Relaxed structures from a DFT study of gaseous RhBr2; name: rhodium dibromide

They can include metastable forms and fragments. An ion may have rearranged or come apart. Learned potentials proposed many of the starting structures.

The neutral form of RhBr2 (2 Br and 1 Rh atoms, quartet), relaxed in ωB97X-D3(BJ):
3
pbc="F F F"
Rh 0 0 0
Br 2.197 -0.166 0.788
Br -2.197 0.166 -0.788

The cation of RhBr2 (2 Br and 1 Rh atoms, charge +1, triplet), relaxed in ωB97X-D3(BJ):
3
pbc="F F F"
Rh 0.345 0.526 -0.821
Br 1.334 -0.381 0.969
Br -1.679 -0.146 -0.148

The anion of RhBr2 (2 Br and 1 Rh atoms, charge -1, triplet), relaxed in ωB97X-D3(BJ):
3
pbc="F F F"
Rh -0.001 -0.006 0.001
Br 2.297 -0.162 0.82
Br -2.297 0.168 -0.821
